Relaxed structures: P63/mmc WSe2(0001) on P-4m2 CdZnTe2(100) [zincblende (110)]

12 cells of WSe2(0001) on 4 of CdZnTe2(100), with [11-20] along [001]; the film is strained by +3.4% and −3.3% in the plane and +0.4% along its normal. The learned potential PET-MAD placed the film on the substrate, for up to three pairs of terminations. DFT then relaxed up to 6 Å on each side of the interface, with the rest of the substrate held and the rest of the film rigid, and the same atoms of each slab alone.

The interface (20 Cd, 96 Se, 40 Te, 48 W and 20 Zn atoms), relaxed in r2SCAN+rVV10:
224
Lattice="0 6.3806 0 -17.722 0 0 0 0 60.48" pbc="T T F"
Te -13.293 1.645 6.799
Te -8.863 1.645 6.799
Te -4.432 1.645 6.799
Te -0.002 1.645 6.799
Zn -15.51 2.778 7.588
Zn -11.079 2.778 7.588
Zn -6.649 2.778 7.588
Zn -2.219 2.778 7.588
Cd -13.29 0.088 9.143
Cd -8.86 0.088 9.143
Cd -4.429 0.088 9.143
Cd 0.002 0.088 9.143
Te -15.507 4.718 9.313
Te -11.077 4.718 9.313
Te -6.646 4.718 9.313
Te -2.216 4.718 9.313
Te -13.292 1.727 11.468
Te -8.861 1.727 11.468
Te -4.431 1.727 11.468
Te 0 1.727 11.468
Zn -15.507 3.19 11.468
Zn -11.076 3.19 11.468
Zn -6.646 3.19 11.468
Zn -2.215 3.19 11.468
Cd -13.292 0 13.683
Cd -8.861 0 13.683
Cd -4.431 0 13.683
Cd 0 0 13.683
Te -15.507 4.653 13.683
Te -11.076 4.653 13.683
Te -6.646 4.653 13.683
Te -2.215 4.653 13.683
Te -13.292 1.727 15.898
Te -8.861 1.727 15.898
Te -4.431 1.727 15.898
Te 0 1.727 15.898
Zn -15.507 3.19 15.898
Zn -11.076 3.19 15.898
Zn -6.646 3.19 15.898
Zn -2.215 3.19 15.898
Cd -13.292 0 18.113
Cd -8.861 0 18.113
Cd -4.431 0 18.113
Cd 0 0 18.113
Te -15.507 4.653 18.113
Te -11.076 4.653 18.113
Te -6.646 4.653 18.113
Te -2.215 4.653 18.113
Te -13.292 1.727 20.329
Te -8.861 1.727 20.329
Te -4.431 1.727 20.329
Te 0 1.727 20.329
Zn -15.507 3.19 20.329
Zn -11.076 3.19 20.329
Zn -6.646 3.19 20.329
Zn -2.215 3.19 20.329
Cd -17.72 0.007 22.539
Cd -4.425 0.003 22.536
Te -15.51 4.645 22.543
Te -6.638 4.645 22.544
Te -11.072 4.654 22.521
Te -2.211 4.651 22.541
Cd -13.297 6.374 22.527
Cd -8.847 6.377 22.528
Te -13.293 1.723 24.749
Te -4.428 1.753 24.749
Zn -11.075 3.205 24.741
Te -17.72 1.748 24.759
Te -8.856 1.724 24.752
Zn -15.5 3.226 24.798
Zn -6.65 3.227 24.802
Zn -2.212 3.241 24.803
Cd -8.865 5.946 26.458
Cd -17.699 5.976 26.472
Cd -13.281 5.951 26.462
Cd -4.445 5.985 26.46
Te -11.075 4.428 27.034
Te -15.497 4.466 27.095
Te -6.643 4.476 27.096
Te -2.217 4.512 27.082
Se -16.892 1.503 30.467
Se -10.975 1.507 30.48
Se -5.067 1.502 30.471
Se -13.925 3.099 30.475
Se -8.036 3.098 30.476
Se -2.115 3.086 30.497
Se -16.907 4.694 30.486
Se -10.976 4.702 30.517
Se -5.059 4.693 30.484
Se -13.926 6.292 30.474
Se -8.034 6.291 30.474
Se -2.115 6.291 30.489
W -12.922 1.506 32.145
W -7.018 1.505 32.136
W -15.879 3.098 32.133
W -4.063 3.094 32.148
W -12.929 4.695 32.148
W -7.018 4.693 32.133
W -15.881 6.29 32.135
W -4.063 6.29 32.148
W -1.106 1.499 32.158
W -9.972 3.099 32.156
W -1.119 4.69 32.155
W -9.97 6.298 32.159
Se -16.876 1.503 33.806
Se -10.983 1.508 33.821
Se -5.077 1.503 33.808
Se -13.938 3.099 33.807
Se -8.018 3.1 33.806
Se -2.12 3.094 33.821
Se -16.883 4.693 33.805
Se -10.981 4.698 33.821
Se -5.074 4.692 33.807
Se -13.938 6.292 33.805
Se -8.016 6.289 33.805
Se -2.12 6.287 33.82
Se -12.918 1.505 37.045
Se -7.011 1.505 37.045
Se -1.103 1.505 37.045
Se -15.872 3.101 37.045
Se -9.964 3.101 37.045
Se -4.057 3.101 37.045
Se -12.918 4.696 37.045
Se -7.011 4.696 37.045
Se -1.103 4.696 37.045
Se -15.872 6.291 37.045
Se -9.964 6.291 37.045
Se -4.057 6.291 37.045
W -16.877 1.505 38.712
W -10.97 1.505 38.712
W -5.063 1.505 38.712
W -13.924 3.1 38.712
W -8.016 3.1 38.712
W -2.109 3.1 38.712
W -16.877 4.695 38.712
W -10.97 4.695 38.712
W -5.063 4.695 38.712
W -13.924 6.29 38.712
W -8.016 6.29 38.712
W -2.109 6.29 38.712
Se -12.919 1.506 40.379
Se -7.012 1.506 40.379
Se -1.105 1.506 40.379
Se -15.873 3.101 40.379
Se -9.966 3.101 40.379
Se -4.058 3.101 40.379
Se -12.919 4.696 40.379
Se -7.012 4.696 40.379
Se -1.105 4.696 40.379
Se -15.873 6.291 40.379
Se -9.966 6.291 40.379
Se -4.058 6.291 40.379
Se -16.877 1.503 43.615
Se -10.97 1.503 43.615
Se -5.062 1.503 43.615
Se -13.924 3.098 43.615
Se -8.016 3.098 43.615
Se -2.109 3.098 43.615
Se -16.877 4.693 43.615
Se -10.97 4.693 43.615
Se -5.062 4.693 43.615
Se -13.924 6.288 43.615
Se -8.016 6.288 43.615
Se -2.109 6.288 43.615
W -12.918 1.503 45.281
W -7.011 1.503 45.281
W -1.103 1.503 45.281
W -15.872 3.099 45.281
W -9.964 3.099 45.281
W -4.057 3.099 45.281
W -12.918 4.694 45.281
W -7.011 4.694 45.281
W -1.103 4.694 45.281
W -15.872 6.289 45.281
W -9.964 6.289 45.281
W -4.057 6.289 45.281
Se -16.876 1.503 46.947
Se -10.969 1.503 46.947
Se -5.062 1.503 46.947
Se -13.922 3.098 46.947
Se -8.015 3.098 46.947
Se -2.108 3.098 46.947
Se -16.876 4.693 46.947
Se -10.969 4.693 46.947
Se -5.062 4.693 46.947
Se -13.922 6.288 46.947
Se -8.015 6.288 46.947
Se -2.108 6.288 46.947
Se -12.876 1.503 50.274
Se -6.968 1.503 50.274
Se -1.061 1.503 50.274
Se -15.83 3.099 50.274
Se -9.922 3.099 50.274
Se -4.015 3.099 50.274
Se -12.876 4.694 50.274
Se -6.968 4.694 50.274
Se -1.061 4.694 50.274
Se -15.83 6.289 50.274
Se -9.922 6.289 50.274
Se -4.015 6.289 50.274
W -16.836 1.503 51.936
W -10.929 1.503 51.936
W -5.022 1.503 51.936
W -13.883 3.098 51.936
W -7.975 3.098 51.936
W -2.068 3.098 51.936
W -16.836 4.693 51.936
W -10.929 4.693 51.936
W -5.022 4.693 51.936
W -13.883 6.289 51.936
W -7.975 6.289 51.936
W -2.068 6.289 51.936
Se -12.877 1.504 53.6
Se -6.97 1.504 53.6
Se -1.062 1.504 53.6
Se -15.831 3.099 53.6
Se -9.924 3.099 53.6
Se -4.016 3.099 53.6
Se -12.877 4.694 53.6
Se -6.97 4.694 53.6
Se -1.062 4.694 53.6
Se -15.831 6.289 53.6
Se -9.924 6.289 53.6
Se -4.016 6.289 53.6

The strained slab of P63/mmc WSe2(0001) alone (96 Se and 48 W atoms), relaxed in r2SCAN+rVV10:
144
Lattice="0 6.3806 0 -17.722 0 0 0 0 38.4" pbc="T T F"
Se -16.883 1.5 7.614
Se -10.976 1.501 7.615
Se -5.068 1.5 7.615
Se -13.929 3.096 7.614
Se -8.022 3.096 7.615
Se -2.115 3.096 7.614
Se -16.883 4.691 7.614
Se -10.976 4.691 7.615
Se -5.068 4.691 7.615
Se -13.93 6.286 7.615
Se -8.022 6.286 7.614
Se -2.115 6.286 7.615
W -12.922 1.501 9.278
W -7.015 1.501 9.278
W -1.108 1.5 9.278
W -15.876 3.096 9.278
W -9.969 3.096 9.278
W -4.061 3.096 9.278
W -12.922 4.691 9.278
W -7.015 4.691 9.278
W -1.107 4.691 9.278
W -15.876 6.286 9.278
W -9.969 6.286 9.278
W -4.061 6.286 9.278
Se -16.883 1.501 10.943
Se -10.975 1.5 10.943
Se -5.068 1.501 10.943
Se -13.929 3.096 10.943
Se -8.021 3.096 10.943
Se -2.114 3.096 10.943
Se -16.882 4.691 10.943
Se -10.975 4.692 10.943
Se -5.068 4.691 10.943
Se -13.929 6.286 10.943
Se -8.022 6.286 10.943
Se -2.114 6.286 10.943
Se -12.865 1.502 14.252
Se -6.957 1.502 14.252
Se -1.05 1.502 14.252
Se -15.818 3.098 14.252
Se -9.911 3.098 14.252
Se -4.004 3.098 14.252
Se -12.865 4.693 14.252
Se -6.957 4.693 14.252
Se -1.05 4.693 14.252
Se -15.818 6.288 14.252
Se -9.911 6.288 14.252
Se -4.004 6.288 14.252
W -16.824 1.502 15.919
W -10.917 1.502 15.919
W -5.009 1.502 15.919
W -13.87 3.097 15.919
W -7.963 3.097 15.919
W -2.056 3.097 15.919
W -16.824 4.692 15.919
W -10.917 4.692 15.919
W -5.009 4.692 15.919
W -13.87 6.287 15.919
W -7.963 6.287 15.919
W -2.056 6.287 15.919
Se -12.866 1.503 17.586
Se -6.959 1.503 17.586
Se -1.052 1.503 17.586
Se -15.82 3.098 17.586
Se -9.912 3.098 17.586
Se -4.005 3.098 17.586
Se -12.866 4.693 17.586
Se -6.959 4.693 17.586
Se -1.052 4.693 17.586
Se -15.82 6.288 17.586
Se -9.912 6.288 17.586
Se -4.005 6.288 17.586
Se -16.824 1.5 20.823
Se -10.917 1.5 20.823
Se -5.009 1.5 20.823
Se -13.87 3.095 20.823
Se -7.963 3.095 20.823
Se -2.056 3.095 20.823
Se -16.824 4.69 20.823
Se -10.917 4.69 20.823
Se -5.009 4.69 20.823
Se -13.87 6.285 20.823
Se -7.963 6.285 20.823
Se -2.056 6.285 20.823
W -12.865 1.5 22.489
W -6.957 1.5 22.489
W -1.05 1.5 22.489
W -15.818 3.096 22.489
W -9.911 3.096 22.489
W -4.004 3.096 22.489
W -12.865 4.691 22.489
W -6.957 4.691 22.489
W -1.05 4.691 22.489
W -15.818 6.286 22.489
W -9.911 6.286 22.489
W -4.004 6.286 22.489
Se -16.823 1.5 24.155
Se -10.916 1.5 24.155
Se -5.008 1.5 24.155
Se -13.869 3.095 24.155
Se -7.962 3.095 24.155
Se -2.055 3.095 24.155
Se -16.823 4.69 24.155
Se -10.916 4.69 24.155
Se -5.008 4.69 24.155
Se -13.869 6.285 24.155
Se -7.962 6.285 24.155
Se -2.055 6.285 24.155
Se -12.823 1.5 27.481
Se -6.915 1.5 27.481
Se -1.008 1.5 27.481
Se -15.776 3.096 27.481
Se -9.869 3.096 27.481
Se -3.962 3.096 27.481
Se -12.823 4.691 27.481
Se -6.915 4.691 27.481
Se -1.008 4.691 27.481
Se -15.776 6.286 27.481
Se -9.869 6.286 27.481
Se -3.962 6.286 27.481
W -16.783 1.5 29.143
W -10.876 1.5 29.143
W -4.968 1.5 29.143
W -13.83 3.095 29.143
W -7.922 3.095 29.143
W -2.015 3.095 29.143
W -16.783 4.691 29.143
W -10.876 4.691 29.143
W -4.968 4.691 29.143
W -13.83 6.286 29.143
W -7.922 6.286 29.143
W -2.015 6.286 29.143
Se -12.824 1.501 30.808
Se -6.917 1.501 30.808
Se -1.009 1.501 30.808
Se -15.778 3.096 30.808
Se -9.87 3.096 30.808
Se -3.963 3.096 30.808
Se -12.824 4.691 30.808
Se -6.917 4.691 30.808
Se -1.009 4.691 30.808
Se -15.778 6.286 30.808
Se -9.87 6.286 30.808
Se -3.963 6.286 30.808

The interface (20 Cd, 96 Se, 40 Te, 48 W and 20 Zn atoms), relaxed in r2SCAN+rVV10:
224
Lattice="0 6.3806 0 -17.722 0 0 0 0 60.48" pbc="T T F"
Te -15.511 4.465 6.763
Te -11.08 4.465 6.763
Te -6.65 4.465 6.763
Te -2.219 4.465 6.763
Cd -13.295 5.92 7.483
Cd -8.865 5.92 7.483
Cd -4.434 5.92 7.483
Cd -0.004 5.92 7.483
Te -13.294 1.747 9.129
Te -8.864 1.747 9.129
Te -4.434 1.747 9.129
Te -0.003 1.747 9.129
Zn -15.509 3.23 9.069
Zn -11.079 3.23 9.069
Zn -6.648 3.23 9.069
Zn -2.218 3.23 9.069
Cd -13.292 0 11.333
Cd -8.861 0 11.333
Cd -4.431 0 11.333
Cd 0 0 11.333
Te -15.507 4.653 11.333
Te -11.076 4.653 11.333
Te -6.646 4.653 11.333
Te -2.215 4.653 11.333
Te -13.292 1.727 13.548
Te -8.861 1.727 13.548
Te -4.431 1.727 13.548
Te 0 1.727 13.548
Zn -15.507 3.19 13.548
Zn -11.076 3.19 13.548
Zn -6.646 3.19 13.548
Zn -2.215 3.19 13.548
Cd -13.292 0 15.763
Cd -8.861 0 15.763
Cd -4.431 0 15.763
Cd 0 0 15.763
Te -15.507 4.653 15.763
Te -11.076 4.653 15.763
Te -6.646 4.653 15.763
Te -2.215 4.653 15.763
Te -13.292 1.727 17.978
Te -8.861 1.727 17.978
Te -4.431 1.727 17.978
Te 0 1.727 17.978
Zn -15.507 3.19 17.978
Zn -11.076 3.19 17.978
Zn -6.646 3.19 17.978
Zn -2.215 3.19 17.978
Cd -13.292 0 20.194
Cd -8.861 0 20.194
Cd -4.431 0 20.194
Cd 0 0 20.194
Te -15.507 4.653 20.194
Te -11.076 4.653 20.194
Te -6.646 4.653 20.194
Te -2.215 4.653 20.194
Te -17.72 1.689 22.448
Te -13.293 1.694 22.446
Te -8.869 1.692 22.442
Te -4.429 1.702 22.426
Zn -15.508 3.166 22.372
Zn -11.082 3.17 22.374
Zn -6.655 3.159 22.364
Zn -2.205 3.165 22.37
Te -15.51 4.701 24.545
Te -6.654 4.668 24.547
Te -11.078 4.688 24.559
Te -2.209 4.669 24.558
Cd -4.433 0.013 24.7
Cd -8.858 0.037 24.754
Cd -0.009 0.047 24.776
Cd -13.291 0.051 24.773
Zn -6.646 2.73 26.268
Zn -2.225 2.727 26.281
Zn -15.518 2.779 26.278
Zn -11.065 2.756 26.29
Te -4.441 1.573 27.017
Te -17.719 1.641 27.083
Te -8.854 1.613 27.071
Te -13.301 1.662 27.065
Se -12.996 0.326 30.528
Se -7.089 0.339 30.505
Se -1.199 0.335 30.511
Se -15.947 1.932 30.508
Se -10.067 1.935 30.521
Se -4.134 1.942 30.543
Se -12.998 3.53 30.518
Se -7.091 3.53 30.504
Se -1.194 3.53 30.506
Se -15.953 5.122 30.501
Se -10.052 5.124 30.502
Se -4.137 5.126 30.513
W -14.947 0.334 32.175
W -9.042 0.338 32.168
W -3.135 0.338 32.187
W -12.002 1.93 32.186
W -6.089 1.935 32.177
W -0.18 1.932 32.165
W -14.948 3.529 32.175
W -9.042 3.53 32.17
W -3.131 3.537 32.19
W -11.99 5.119 32.189
W -6.086 5.125 32.174
W -0.179 5.123 32.169
Se -7.097 0.339 33.837
Se -1.181 0.339 33.838
Se -15.957 1.932 33.835
Se -10.046 1.933 33.838
Se -13.006 3.526 33.849
Se -7.097 3.531 33.836
Se -1.177 3.528 33.838
Se -15.958 5.122 33.837
Se -10.039 5.124 33.84
Se -13.005 0.333 33.85
Se -4.143 1.937 33.851
Se -4.145 5.128 33.85
Se -14.943 0.347 37.08
Se -9.035 0.347 37.08
Se -3.128 0.347 37.08
Se -11.989 1.942 37.08
Se -6.082 1.942 37.08
Se -0.174 1.942 37.08
Se -14.943 3.538 37.08
Se -9.035 3.538 37.08
Se -3.128 3.538 37.08
Se -11.989 5.133 37.08
Se -6.082 5.133 37.08
Se -0.174 5.133 37.08
W -12.995 0.347 38.746
W -7.087 0.347 38.746
W -1.18 0.347 38.746
W -15.948 1.942 38.746
W -10.041 1.942 38.746
W -4.133 1.942 38.746
W -12.995 3.537 38.746
W -7.087 3.537 38.746
W -1.18 3.537 38.746
W -15.948 5.132 38.746
W -10.041 5.132 38.746
W -4.133 5.132 38.746
Se -14.944 0.348 40.413
Se -9.037 0.348 40.413
Se -3.129 0.348 40.413
Se -11.99 1.943 40.413
Se -6.083 1.943 40.413
Se -0.176 1.943 40.413
Se -14.944 3.538 40.413
Se -9.037 3.538 40.413
Se -3.129 3.538 40.413
Se -11.99 5.133 40.413
Se -6.083 5.133 40.413
Se -0.176 5.133 40.413
Se -12.994 0.345 43.65
Se -7.087 0.345 43.65
Se -1.18 0.345 43.65
Se -15.948 1.94 43.65
Se -10.041 1.94 43.65
Se -4.133 1.94 43.65
Se -12.994 3.535 43.65
Se -7.087 3.535 43.65
Se -1.18 3.535 43.65
Se -15.948 5.13 43.65
Se -10.041 5.13 43.65
Se -4.133 5.13 43.65
W -14.942 0.345 45.316
W -9.035 0.345 45.316
W -3.128 0.345 45.316
W -11.989 1.941 45.316
W -6.081 1.941 45.316
W -0.174 1.941 45.316
W -14.942 3.536 45.316
W -9.035 3.536 45.316
W -3.128 3.536 45.316
W -11.989 5.131 45.316
W -6.081 5.131 45.316
W -0.174 5.131 45.316
Se -12.993 0.345 46.982
Se -7.086 0.345 46.982
Se -1.179 0.345 46.982
Se -15.947 1.94 46.982
Se -10.04 1.94 46.982
Se -4.132 1.94 46.982
Se -12.993 3.535 46.982
Se -7.086 3.535 46.982
Se -1.179 3.535 46.982
Se -15.947 5.13 46.982
Se -10.04 5.13 46.982
Se -4.132 5.13 46.982
Se -14.9 0.345 50.308
Se -8.993 0.345 50.308
Se -3.086 0.345 50.308
Se -11.947 1.941 50.308
Se -6.039 1.941 50.308
Se -0.132 1.941 50.308
Se -14.9 3.536 50.308
Se -8.993 3.536 50.308
Se -3.086 3.536 50.308
Se -11.947 5.131 50.308
Se -6.039 5.131 50.308
Se -0.132 5.131 50.308
W -12.954 0.345 51.97
W -7.046 0.345 51.97
W -1.139 0.345 51.97
W -15.907 1.94 51.97
W -10 1.94 51.97
W -4.093 1.94 51.97
W -12.954 3.535 51.97
W -7.046 3.535 51.97
W -1.139 3.535 51.97
W -15.907 5.131 51.97
W -10 5.131 51.97
W -4.093 5.131 51.97
Se -14.902 0.346 53.635
Se -8.994 0.346 53.635
Se -3.087 0.346 53.635
Se -11.948 1.941 53.635
Se -6.041 1.941 53.635
Se -0.133 1.941 53.635
Se -14.902 3.536 53.635
Se -8.994 3.536 53.635
Se -3.087 3.536 53.635
Se -11.948 5.131 53.635
Se -6.041 5.131 53.635
Se -0.133 5.131 53.635
